Relaxed structures from a DFT study of the reaction SiH3Cl(g) → SiH3* + Cl* (dissociative adsorption; SiH3 goes to the C atom and Cl to the Si atom) at an atom of a step's edge and a top atom bonded to it (bare Si and bare C) on otherwise H-covered 4H-SiC(000-1) with bilayer steps

They can include metastable forms and reference structures, such as a clean host or a free molecule. Learned potentials proposed many of the starting structures, and made any amorphous part.

A slab (C80ClH73Si81), relaxed in r2SCAN+rVV10 with the first 96 atoms held:
235
Lattice="12.2996 0 0 0 21.3035 0 0 0 25" pbc="T T F"
H 0 0 6
H 3.075 0 6
H 6.15 0 6
H 9.225 0 6
H 1.537 2.663 6
H 4.612 2.663 6
H 7.687 2.663 6
H 10.762 2.663 6
H 0 5.326 6
H 3.075 5.326 6
H 6.15 5.326 6
H 9.225 5.326 6
H 1.537 7.989 6
H 4.612 7.989 6
H 7.687 7.989 6
H 10.762 7.989 6
H 0 10.652 6
H 3.075 10.652 6
H 6.15 10.652 6
H 9.225 10.652 6
H 1.537 13.315 6
H 4.612 13.315 6
H 7.687 13.315 6
H 10.762 13.315 6
H 0 15.978 6
H 3.075 15.978 6
H 6.15 15.978 6
H 9.225 15.978 6
H 1.537 18.641 6
H 4.612 18.641 6
H 7.687 18.641 6
H 10.762 18.641 6
Si 0 0 7.49
Si 3.075 0 7.49
Si 6.15 0 7.49
Si 9.225 0 7.49
Si 1.537 2.663 7.49
Si 4.612 2.663 7.49
Si 7.687 2.663 7.49
Si 10.762 2.663 7.49
Si 0 5.326 7.49
Si 3.075 5.326 7.49
Si 6.15 5.326 7.49
Si 9.225 5.326 7.49
Si 1.537 7.989 7.49
Si 4.612 7.989 7.49
Si 7.687 7.989 7.49
Si 10.762 7.989 7.49
Si 0 10.652 7.49
Si 3.075 10.652 7.49
Si 6.15 10.652 7.49
Si 9.225 10.652 7.49
Si 1.537 13.315 7.49
Si 4.612 13.315 7.49
Si 7.687 13.315 7.49
Si 10.762 13.315 7.49
Si 0 15.978 7.49
Si 3.075 15.978 7.49
Si 6.15 15.978 7.49
Si 9.225 15.978 7.49
Si 1.537 18.641 7.49
Si 4.612 18.641 7.49
Si 7.687 18.641 7.49
Si 10.762 18.641 7.49
C 0 1.775 8.117
C 3.075 1.775 8.117
C 6.15 1.775 8.117
C 9.225 1.775 8.117
C 1.537 4.438 8.117
C 4.612 4.438 8.117
C 7.687 4.438 8.117
C 10.762 4.438 8.117
C 0 7.101 8.117
C 3.075 7.101 8.117
C 6.15 7.101 8.117
C 9.225 7.101 8.117
C 1.537 9.764 8.117
C 4.612 9.764 8.117
C 7.687 9.764 8.117
C 10.762 9.764 8.117
C 0 12.427 8.117
C 3.075 12.427 8.117
C 6.15 12.427 8.117
C 9.225 12.427 8.117
C 1.537 15.09 8.117
C 4.612 15.09 8.117
C 7.687 15.09 8.117
C 10.762 15.09 8.117
C 0 17.753 8.117
C 3.075 17.753 8.117
C 6.15 17.753 8.117
C 9.225 17.753 8.117
C 1.537 20.416 8.117
C 4.612 20.416 8.117
C 7.687 20.416 8.117
C 10.762 20.416 8.117
Si 0 1.779 10.002
Si 3.075 1.779 10.003
Si 6.15 1.78 10.003
Si 9.225 1.779 10.002
Si 1.538 4.441 9.999
Si 4.611 4.439 9.996
Si 7.689 4.439 9.996
Si 10.762 4.441 9.999
Si 0 7.103 10
Si 3.074 7.102 9.997
Si 6.149 7.091 10.004
Si 9.226 7.101 9.996
Si 1.536 9.763 9.998
Si 4.61 9.758 10.005
Si 7.69 9.757 10.006
Si 10.763 9.762 9.998
Si -0.001 12.424 9.998
Si 3.074 12.423 9.999
Si 6.15 12.423 9.998
Si 9.226 12.423 9.998
Si 1.537 15.091 10.007
Si 4.612 15.091 10.007
Si 7.687 15.09 10.008
Si 10.762 15.09 10.008
Si 0 17.747 10.014
Si 3.075 17.748 10.014
Si 6.15 17.748 10.014
Si 9.225 17.747 10.014
Si 1.537 20.423 9.986
Si 4.612 20.423 9.986
Si 7.687 20.423 9.986
Si 10.762 20.423 9.986
C 1.537 0.889 10.591
C 4.612 0.889 10.591
C 7.687 0.889 10.591
C 10.762 0.889 10.591
C 0 3.555 10.591
C 3.074 3.554 10.591
C 6.15 3.556 10.591
C 9.225 3.554 10.591
C 1.537 6.217 10.583
C 4.606 6.212 10.574
C 7.694 6.212 10.573
C 10.763 6.216 10.582
C 0 8.875 10.631
C 3.074 8.877 10.631
C 9.227 8.873 10.628
C 1.536 11.534 10.628
C 4.613 11.531 10.636
C 7.687 11.534 10.628
C 10.762 11.534 10.63
C 0 14.196 10.628
C 3.075 14.197 10.624
C 6.149 14.195 10.628
C 9.224 14.195 10.628
C 0 19.537 10.567
C 3.075 19.537 10.567
C 6.15 19.537 10.567
C 9.225 19.537 10.567
C 6.147 8.861 10.667
C 1.537 16.867 10.663
C 4.612 16.867 10.663
C 7.687 16.867 10.664
C 10.762 16.867 10.663
H 1.537 0.883 11.692
H 4.612 0.884 11.692
H 7.687 0.884 11.692
H 10.762 0.883 11.692
H 0 3.558 11.693
H 3.077 3.559 11.692
H 6.15 3.564 11.692
H 9.223 3.559 11.692
H 1.539 6.201 11.682
H 4.6 6.19 11.67
H 7.701 6.191 11.67
H 10.761 6.201 11.682
H 0 19.584 11.661
H 3.075 19.584 11.661
H 6.15 19.584 11.661
H 9.225 19.584 11.661
Si 0.001 8.872 12.511
Si 3.073 8.872 12.508
Si 6.148 8.92 12.544
Si 9.232 8.869 12.507
Si 1.535 11.523 12.518
Si 4.608 11.527 12.528
Si 7.692 11.529 12.516
Si 10.764 11.521 12.52
Si 0 14.178 12.516
Si 3.074 14.18 12.509
Si 6.149 14.178 12.516
Si 9.226 14.178 12.517
Si 1.537 16.847 12.564
Si 4.612 16.846 12.564
Si 7.687 16.845 12.564
Si 10.762 16.846 12.564
H 0.003 7.472 13.038
H 3.079 7.475 13.028
H 9.241 7.472 13.033
C 1.539 9.743 13.119
C 7.697 9.749 13.119
C 10.764 9.742 13.119
C 0 12.403 13.116
C 3.07 12.408 13.109
C 6.151 12.401 13.119
C 9.227 12.403 13.117
C 1.538 15.054 13.113
C 4.611 15.052 13.113
C 7.687 15.052 13.115
C 10.763 15.054 13.115
C 4.605 9.746 13.177
C 0 17.604 13.313
C 3.075 17.603 13.313
C 6.15 17.602 13.313
C 9.224 17.603 13.313
H 0 18.694 13.303
H 3.076 18.694 13.303
H 6.15 18.693 13.303
H 9.223 18.693 13.303
Cl 6.154 7.057 13.553
H 1.53 9.742 14.219
H 10.762 9.74 14.218
H 7.712 9.754 14.216
H 0.002 12.408 14.217
H 3.062 12.429 14.207
H 6.159 12.415 14.22
H 9.223 12.408 14.217
H 1.541 15.039 14.213
H 4.608 15.036 14.214
H 7.686 15.04 14.215
H 10.763 15.041 14.216
H 0 17.302 14.369
H 3.075 17.301 14.369
H 6.149 17.301 14.37
H 9.225 17.301 14.369
Si 4.539 9.677 15.044
H 3.825 8.461 15.509
H 3.81 10.848 15.605
H 5.888 9.695 15.664

A slab (C80ClH73Si81), relaxed in r2SCAN+rVV10 with the first 96 atoms held:
235
Lattice="12.2996 0 0 0 21.3035 0 0 0 25" pbc="T T F"
H 0 0 6
H 3.075 0 6
H 6.15 0 6
H 9.225 0 6
H 1.537 2.663 6
H 4.612 2.663 6
H 7.687 2.663 6
H 10.762 2.663 6
H 0 5.326 6
H 3.075 5.326 6
H 6.15 5.326 6
H 9.225 5.326 6
H 1.537 7.989 6
H 4.612 7.989 6
H 7.687 7.989 6
H 10.762 7.989 6
H 0 10.652 6
H 3.075 10.652 6
H 6.15 10.652 6
H 9.225 10.652 6
H 1.537 13.315 6
H 4.612 13.315 6
H 7.687 13.315 6
H 10.762 13.315 6
H 0 15.978 6
H 3.075 15.978 6
H 6.15 15.978 6
H 9.225 15.978 6
H 1.537 18.641 6
H 4.612 18.641 6
H 7.687 18.641 6
H 10.762 18.641 6
Si 0 0 7.49
Si 3.075 0 7.49
Si 6.15 0 7.49
Si 9.225 0 7.49
Si 1.537 2.663 7.49
Si 4.612 2.663 7.49
Si 7.687 2.663 7.49
Si 10.762 2.663 7.49
Si 0 5.326 7.49
Si 3.075 5.326 7.49
Si 6.15 5.326 7.49
Si 9.225 5.326 7.49
Si 1.537 7.989 7.49
Si 4.612 7.989 7.49
Si 7.687 7.989 7.49
Si 10.762 7.989 7.49
Si 0 10.652 7.49
Si 3.075 10.652 7.49
Si 6.15 10.652 7.49
Si 9.225 10.652 7.49
Si 1.537 13.315 7.49
Si 4.612 13.315 7.49
Si 7.687 13.315 7.49
Si 10.762 13.315 7.49
Si 0 15.978 7.49
Si 3.075 15.978 7.49
Si 6.15 15.978 7.49
Si 9.225 15.978 7.49
Si 1.537 18.641 7.49
Si 4.612 18.641 7.49
Si 7.687 18.641 7.49
Si 10.762 18.641 7.49
C 0 1.775 8.117
C 3.075 1.775 8.117
C 6.15 1.775 8.117
C 9.225 1.775 8.117
C 1.537 4.438 8.117
C 4.612 4.438 8.117
C 7.687 4.438 8.117
C 10.762 4.438 8.117
C 0 7.101 8.117
C 3.075 7.101 8.117
C 6.15 7.101 8.117
C 9.225 7.101 8.117
C 1.537 9.764 8.117
C 4.612 9.764 8.117
C 7.687 9.764 8.117
C 10.762 9.764 8.117
C 0 12.427 8.117
C 3.075 12.427 8.117
C 6.15 12.427 8.117
C 9.225 12.427 8.117
C 1.537 15.09 8.117
C 4.612 15.09 8.117
C 7.687 15.09 8.117
C 10.762 15.09 8.117
C 0 17.753 8.117
C 3.075 17.753 8.117
C 6.15 17.753 8.117
C 9.225 17.753 8.117
C 1.537 20.416 8.117
C 4.612 20.416 8.117
C 7.687 20.416 8.117
C 10.762 20.416 8.117
Si 0 1.778 10.002
Si 3.075 1.778 10.002
Si 6.15 1.777 10.001
Si 9.225 1.777 10.002
Si 1.537 4.442 9.998
Si 4.611 4.44 9.998
Si 7.689 4.437 9.996
Si 10.764 4.44 9.998
Si 0.002 7.105 10
Si 3.068 7.113 9.999
Si 6.152 7.099 9.999
Si 9.23 7.103 9.996
Si 1.538 9.759 10.001
Si 4.589 9.772 10.007
Si 7.704 9.764 9.992
Si 10.769 9.761 10
Si 0.004 12.421 9.999
Si 3.078 12.422 10.003
Si 6.139 12.423 10.001
Si 9.228 12.424 9.997
Si 1.539 15.087 10.009
Si 4.611 15.088 10.009
Si 7.686 15.088 10.008
Si 10.764 15.088 10.008
Si 0.001 17.745 10.014
Si 3.075 17.745 10.015
Si 6.15 17.745 10.014
Si 9.225 17.745 10.014
Si 1.538 20.421 9.986
Si 4.612 20.421 9.986
Si 7.687 20.421 9.986
Si 10.762 20.421 9.986
C 1.537 0.889 10.591
C 4.612 0.889 10.59
C 7.687 0.889 10.59
C 10.762 0.888 10.591
C 0 3.554 10.591
C 3.075 3.555 10.592
C 6.149 3.555 10.591
C 9.225 3.554 10.592
C 1.537 6.214 10.583
C 4.612 6.218 10.583
C 7.691 6.215 10.579
C 10.763 6.215 10.583
C -0.001 8.872 10.632
C 3.064 8.871 10.626
C 6.159 8.87 10.628
C 9.228 8.872 10.631
C 1.538 11.532 10.63
C 4.609 11.543 10.642
C 7.688 11.535 10.627
C 10.762 11.532 10.63
C 0 14.193 10.629
C 3.074 14.196 10.63
C 6.15 14.196 10.628
C 9.225 14.194 10.629
C 0 19.536 10.567
C 3.075 19.536 10.567
C 6.15 19.536 10.567
C 9.225 19.536 10.567
C 1.537 16.866 10.664
C 4.612 16.866 10.664
C 7.688 16.866 10.664
C 10.762 16.866 10.664
H 1.537 0.883 11.692
H 4.612 0.882 11.692
H 7.687 0.882 11.692
H 10.762 0.882 11.692
H 0 3.558 11.693
H 3.072 3.557 11.693
H 6.151 3.551 11.693
H 9.226 3.556 11.693
H 1.539 6.205 11.682
H 4.583 6.204 11.683
H 7.715 6.195 11.678
H 10.763 6.2 11.682
H 0 19.583 11.661
H 3.075 19.582 11.661
H 6.15 19.582 11.661
H 9.225 19.583 11.661
Si 6.088 9.158 12.447
Si 0.01 8.864 12.515
Si 3.114 8.892 12.533
Si 9.226 8.867 12.507
Si 1.542 11.509 12.523
Si 7.693 11.545 12.513
Si 10.768 11.512 12.52
Si 0.002 14.169 12.518
Si 3.077 14.164 12.519
Si 6.147 14.17 12.517
Si 9.227 14.176 12.516
Si 4.607 11.477 12.574
Si 1.539 16.838 12.566
Si 4.612 16.839 12.565
Si 7.688 16.841 12.565
Si 10.764 16.841 12.565
H 3.081 7.468 13.01
H 9.196 7.464 13.037
H 12.296 7.459 13.033
H 6.223 7.261 13.106
C 1.542 9.731 13.119
C 7.689 9.738 13.119
C 10.76 9.728 13.121
C 0.001 12.393 13.117
C 3.071 12.394 13.125
C 6.154 12.398 13.12
C 9.233 12.397 13.118
C 1.539 15.045 13.115
C 4.612 15.047 13.115
C 7.687 15.048 13.114
C 10.765 15.048 13.115
C 4.603 9.729 13.158
C 0.002 17.597 13.314
C 3.075 17.598 13.314
C 6.15 17.598 13.314
C 9.225 17.598 13.314
H 0.003 18.688 13.303
H 3.074 18.688 13.303
H 6.15 18.688 13.304
H 9.226 18.689 13.304
H 6.88 5.099 13.927
H 1.555 9.739 14.218
H 10.761 9.732 14.221
H 7.639 9.768 14.214
H 0.003 12.4 14.217
H 3.059 12.395 14.225
H 6.169 12.403 14.221
H 9.226 12.404 14.218
H 1.539 15.033 14.216
H 4.613 15.034 14.216
H 7.687 15.036 14.214
H 10.764 15.037 14.216
Si 6.152 6.334 14.291
H 0.001 17.296 14.37
H 3.075 17.296 14.37
H 6.15 17.295 14.37
H 9.225 17.296 14.37
H 4.737 6.087 14.615
Cl 7.092 7.245 15.853

A slab (C80ClH73Si81), relaxed in r2SCAN+rVV10 with the first 96 atoms held:
235
Lattice="12.2996 0 0 0 21.3035 0 0 0 25" pbc="T T F"
H 0 0 6
H 3.075 0 6
H 6.15 0 6
H 9.225 0 6
H 1.537 2.663 6
H 4.612 2.663 6
H 7.687 2.663 6
H 10.762 2.663 6
H 0 5.326 6
H 3.075 5.326 6
H 6.15 5.326 6
H 9.225 5.326 6
H 1.537 7.989 6
H 4.612 7.989 6
H 7.687 7.989 6
H 10.762 7.989 6
H 0 10.652 6
H 3.075 10.652 6
H 6.15 10.652 6
H 9.225 10.652 6
H 1.537 13.315 6
H 4.612 13.315 6
H 7.687 13.315 6
H 10.762 13.315 6
H 0 15.978 6
H 3.075 15.978 6
H 6.15 15.978 6
H 9.225 15.978 6
H 1.537 18.641 6
H 4.612 18.641 6
H 7.687 18.641 6
H 10.762 18.641 6
Si 0 0 7.49
Si 3.075 0 7.49
Si 6.15 0 7.49
Si 9.225 0 7.49
Si 1.537 2.663 7.49
Si 4.612 2.663 7.49
Si 7.687 2.663 7.49
Si 10.762 2.663 7.49
Si 0 5.326 7.49
Si 3.075 5.326 7.49
Si 6.15 5.326 7.49
Si 9.225 5.326 7.49
Si 1.537 7.989 7.49
Si 4.612 7.989 7.49
Si 7.687 7.989 7.49
Si 10.762 7.989 7.49
Si 0 10.652 7.49
Si 3.075 10.652 7.49
Si 6.15 10.652 7.49
Si 9.225 10.652 7.49
Si 1.537 13.315 7.49
Si 4.612 13.315 7.49
Si 7.687 13.315 7.49
Si 10.762 13.315 7.49
Si 0 15.978 7.49
Si 3.075 15.978 7.49
Si 6.15 15.978 7.49
Si 9.225 15.978 7.49
Si 1.537 18.641 7.49
Si 4.612 18.641 7.49
Si 7.687 18.641 7.49
Si 10.762 18.641 7.49
C 0 1.775 8.117
C 3.075 1.775 8.117
C 6.15 1.775 8.117
C 9.225 1.775 8.117
C 1.537 4.438 8.117
C 4.612 4.438 8.117
C 7.687 4.438 8.117
C 10.762 4.438 8.117
C 0 7.101 8.117
C 3.075 7.101 8.117
C 6.15 7.101 8.117
C 9.225 7.101 8.117
C 1.537 9.764 8.117
C 4.612 9.764 8.117
C 7.687 9.764 8.117
C 10.762 9.764 8.117
C 0 12.427 8.117
C 3.075 12.427 8.117
C 6.15 12.427 8.117
C 9.225 12.427 8.117
C 1.537 15.09 8.117
C 4.612 15.09 8.117
C 7.687 15.09 8.117
C 10.762 15.09 8.117
C 0 17.753 8.117
C 3.075 17.753 8.117
C 6.15 17.753 8.117
C 9.225 17.753 8.117
C 1.537 20.416 8.117
C 4.612 20.416 8.117
C 7.687 20.416 8.117
C 10.762 20.416 8.117
Si 0 1.779 10.002
Si 3.075 1.779 10.002
Si 6.15 1.78 10.003
Si 9.225 1.779 10.002
Si 1.538 4.441 9.999
Si 4.611 4.439 9.996
Si 7.689 4.439 9.996
Si 10.762 4.441 9.999
Si 0 7.103 10
Si 3.074 7.101 9.997
Si 6.149 7.091 10.004
Si 9.226 7.101 9.996
Si 1.536 9.763 9.998
Si 4.61 9.758 10.005
Si 7.69 9.757 10.006
Si 10.763 9.762 9.998
Si -0.001 12.424 9.998
Si 3.074 12.423 9.999
Si 6.15 12.423 9.999
Si 9.226 12.423 9.998
Si 1.537 15.091 10.007
Si 4.612 15.091 10.007
Si 7.687 15.09 10.008
Si 10.762 15.09 10.008
Si 0 17.747 10.014
Si 3.075 17.748 10.014
Si 6.15 17.748 10.014
Si 9.225 17.748 10.014
Si 1.537 20.423 9.986
Si 4.612 20.423 9.986
Si 7.687 20.423 9.986
Si 10.762 20.423 9.986
C 1.537 0.888 10.591
C 4.612 0.889 10.591
C 7.687 0.889 10.591
C 10.762 0.889 10.591
C 0 3.555 10.591
C 3.074 3.554 10.591
C 6.15 3.556 10.591
C 9.225 3.554 10.591
C 1.537 6.217 10.583
C 4.606 6.212 10.574
C 7.694 6.212 10.573
C 10.763 6.216 10.582
C 0 8.875 10.631
C 3.074 8.876 10.63
C 9.227 8.873 10.628
C 1.536 11.535 10.628
C 4.613 11.531 10.636
C 7.687 11.534 10.628
C 10.762 11.534 10.63
C 0 14.196 10.628
C 3.075 14.197 10.624
C 6.149 14.195 10.628
C 9.225 14.195 10.628
C 0 19.537 10.567
C 3.075 19.537 10.567
C 6.15 19.537 10.567
C 9.225 19.537 10.567
C 6.147 8.861 10.667
C 1.537 16.867 10.663
C 4.612 16.867 10.663
C 7.687 16.867 10.664
C 10.762 16.867 10.663
H 1.537 0.883 11.692
H 4.612 0.884 11.692
H 7.687 0.884 11.692
H 10.762 0.883 11.692
H 0 3.558 11.693
H 3.077 3.559 11.692
H 6.15 3.564 11.692
H 9.223 3.559 11.692
H 1.539 6.201 11.682
H 4.6 6.19 11.671
H 7.701 6.191 11.67
H 10.761 6.201 11.682
H 0 19.584 11.661
H 3.075 19.584 11.661
H 6.15 19.584 11.661
H 9.225 19.584 11.661
Si 0.001 8.872 12.511
Si 3.073 8.872 12.507
Si 6.148 8.92 12.544
Si 9.232 8.869 12.507
Si 1.535 11.522 12.518
Si 4.608 11.527 12.529
Si 7.692 11.529 12.516
Si 10.764 11.521 12.52
Si 0 14.178 12.516
Si 3.074 14.18 12.51
Si 6.149 14.178 12.516
Si 9.226 14.178 12.517
Si 1.537 16.847 12.564
Si 4.612 16.846 12.564
Si 7.687 16.845 12.564
Si 10.762 16.847 12.564
H 0.002 7.472 13.039
H 3.077 7.474 13.027
H 9.24 7.472 13.034
C 1.539 9.742 13.119
C 7.697 9.749 13.118
C 10.764 9.742 13.119
C 0 12.403 13.116
C 3.07 12.408 13.109
C 6.151 12.401 13.119
C 9.227 12.403 13.116
C 1.538 15.054 13.113
C 4.611 15.052 13.113
C 7.687 15.052 13.115
C 10.763 15.054 13.115
C 4.604 9.746 13.177
C 0 17.604 13.313
C 3.075 17.603 13.313
C 6.15 17.603 13.313
C 9.224 17.603 13.313
H 0 18.695 13.303
H 3.076 18.694 13.302
H 6.15 18.693 13.302
H 9.223 18.693 13.303
Cl 6.157 7.055 13.551
H 1.53 9.742 14.218
H 10.762 9.74 14.218
H 7.711 9.753 14.216
H 0.002 12.409 14.217
H 3.061 12.429 14.208
H 6.16 12.415 14.22
H 9.224 12.408 14.217
H 1.541 15.039 14.213
H 4.608 15.037 14.214
H 7.687 15.04 14.215
H 10.763 15.042 14.215
H 0 17.302 14.369
H 3.075 17.302 14.369
H 6.149 17.301 14.369
H 9.225 17.301 14.369
Si 4.536 9.672 15.044
H 3.859 8.434 15.506
H 3.768 10.818 15.606
H 5.884 9.733 15.667
